Relaxed structures: I4/mmm In(110) on I222 Ag2BaSnS4(001)

9 cells of In(110) on 2 of Ag2BaSnS4(001), with [1-1-1] along [110]; the film is strained by +1.0% and −2.4% in the plane and +1.8% along its normal. The learned potential PET-MAD placed the film on the substrate, for up to three pairs of terminations. DFT then relaxed up to 6 Å on each side of the interface, with the rest of the substrate held and the rest of the film rigid, and the same atoms of each slab alone.

The interface (Ag24Ba12In45S48Sn12), relaxed in r2SCAN+rVV10:
141
Lattice="6.8451 7.1502 0 -6.8451 7.1502 0 0 0 50.4" pbc="T T F"
Ag -0.009 0.015 7.75
S -4.937 5.763 7.68
S 1.908 5.763 7.68
Ag -0.009 7.165 7.75
S -1.927 8.564 7.681
S 4.918 8.564 7.681
Sn -3.429 7.159 8.927
Sn 3.416 7.159 8.927
Ba 0.001 3.582 9.19
Ba 0.001 10.732 9.19
S -2.082 5.752 10.384
S 4.763 5.752 10.384
S -4.769 8.562 10.396
S 2.076 8.562 10.396
Ag -0.001 0.006 10.707
Ag -0.001 7.156 10.707
Ag -3.425 3.58 11.517
Ag 3.42 3.58 11.517
S -1.383 2.164 11.743
S 1.377 4.994 11.745
S -1.383 9.314 11.743
S 1.376 12.144 11.745
Sn 0 3.575 13.101
Ba -3.423 7.15 13.101
Ba 3.423 7.15 13.101
Sn 0 10.725 13.101
S 1.39 2.184 14.479
S -1.39 4.966 14.479
S 1.39 9.334 14.479
S -1.39 12.116 14.479
Ag -3.423 3.575 14.624
Ag 3.423 3.575 14.624
Ag 0 0 15.622
Ag 0 7.15 15.622
S -4.813 5.759 15.767
S 2.032 5.759 15.767
S -2.032 8.541 15.767
S 4.813 8.541 15.767
Ba 0 3.575 17.145
Sn -3.423 7.15 17.145
Sn 3.423 7.15 17.145
Ba 0 10.725 17.145
S -2.032 5.759 18.524
S 4.813 5.759 18.524
S -4.813 8.541 18.524
S 2.032 8.541 18.524
Ag 0 0 18.669
Ag 0 7.15 18.669
Ag -3.423 3.575 19.667
Ag 3.423 3.575 19.667
S -1.39 2.184 19.811
S 1.39 4.966 19.811
S -1.39 9.334 19.811
S 1.39 12.116 19.811
Sn 0 3.575 21.19
Ba -3.423 7.15 21.19
Ba 3.423 7.15 21.19
Sn 0 10.725 21.19
S 1.39 2.184 22.569
S -1.39 4.966 22.569
S 1.39 9.334 22.569
S -1.39 12.116 22.569
Ag -3.423 3.575 22.713
Ag 3.423 3.575 22.713
Ag 0 0 23.711
Ag 0 7.15 23.711
S -4.813 5.759 23.856
S 2.032 5.759 23.856
S -2.032 8.541 23.856
S 4.813 8.541 23.856
Ba 0 3.575 25.235
Sn -3.423 7.15 25.235
Sn 3.423 7.15 25.235
Ba 0 10.725 25.235
S 4.81 5.738 26.595
S -2.038 5.776 26.625
S 2.035 8.541 26.615
S -4.805 8.557 26.601
Ag -6.844 7.148 26.76
Ag 0.005 7.147 26.773
Ag -3.404 10.725 27.639
Ag -3.398 3.592 27.696
S -1.407 2.126 27.865
S 1.389 4.955 27.896
S 1.419 12.15 27.918
S -1.367 9.345 27.968
Ba 3.411 7.112 29.213
Ba -3.457 7.22 29.224
Sn 0.003 3.512 29.254
Sn 0.039 10.768 29.32
S -1.56 4.958 30.394
S 1.42 2.162 30.605
S 1.502 9.309 30.581
S -1.443 12.177 30.583
Ag 3.623 10.44 31.461
Ag 1.856 3.79 32.594
In 0.247 8.741 32.939
In -2.236 10.605 32.867
In -0.468 13.318 32.921
In -0.857 4.376 33.015
In 2.264 6.434 33.224
In -4.568 4.953 33.263
In 4.586 8.555 33.276
In -2.256 7.087 33.454
In -5.093 8.267 33.568
In -0.153 10.999 35.326
In 1.973 3.848 35.581
In -2.601 3.784 35.709
In 4.361 6.072 35.704
In 2.047 8.613 35.711
In -0.247 6.199 35.838
In -0.376 1.496 35.873
In -2.437 8.85 35.977
In -4.861 6.194 36.068
In -0.259 3.826 38.265
In -2.54 6.209 38.265
In 2.023 6.209 38.265
In -4.822 8.593 38.265
In -0.259 8.593 38.265
In 4.305 8.593 38.265
In -2.54 10.976 38.265
In 2.023 10.976 38.265
In -0.259 13.359 38.265
In -0.259 1.437 40.611
In -2.541 3.82 40.611
In 2.023 3.82 40.611
In -4.822 6.204 40.611
In -0.259 6.203 40.611
In 4.305 6.204 40.611
In -2.541 8.587 40.611
In 2.023 8.587 40.611
In -0.259 10.97 40.611
In -0.258 3.825 42.981
In -2.54 6.208 42.981
In 2.024 6.208 42.981
In -4.822 8.592 42.981
In -0.258 8.592 42.981
In 4.305 8.592 42.981
In -2.54 10.975 42.981
In 2.024 10.975 42.981
In -0.258 13.359 42.981

The strained slab of I4/mmm In(110) alone (In45), relaxed in r2SCAN+rVV10:
45
Lattice="6.8451 7.1502 0 -6.8451 7.1502 0 0 0 23.04" pbc="T T F"
In -0.296 3.919 6.558
In -2.578 6.302 6.558
In 1.986 6.302 6.558
In -4.86 8.685 6.558
In -0.296 8.685 6.558
In 4.267 8.685 6.558
In -2.578 11.069 6.558
In 1.986 11.069 6.558
In -0.296 13.452 6.558
In -0.296 1.532 9.071
In -2.578 3.915 9.071
In 1.985 3.915 9.071
In -4.86 6.299 9.071
In -0.296 6.299 9.071
In 4.267 6.299 9.071
In -2.578 8.682 9.071
In 1.986 8.682 9.071
In -0.296 11.066 9.071
In -0.296 3.917 11.52
In -2.577 6.3 11.52
In 1.986 6.3 11.52
In -4.859 8.684 11.52
In -0.296 8.684 11.52
In 4.268 8.684 11.52
In -2.578 11.067 11.52
In 1.986 11.067 11.52
In -0.296 13.45 11.52
In -0.296 1.528 13.867
In -2.578 3.911 13.867
In 1.986 3.911 13.867
In -4.859 6.295 13.867
In -0.296 6.295 13.867
In 4.268 6.295 13.867
In -2.578 8.678 13.867
In 1.986 8.678 13.867
In -0.296 11.061 13.867
In -0.295 3.916 16.237
In -2.577 6.299 16.237
In 1.987 6.299 16.237
In -4.859 8.683 16.237
In -0.295 8.683 16.237
In 4.268 8.683 16.237
In -2.577 11.066 16.237
In 1.986 11.066 16.237
In -0.295 13.45 16.237
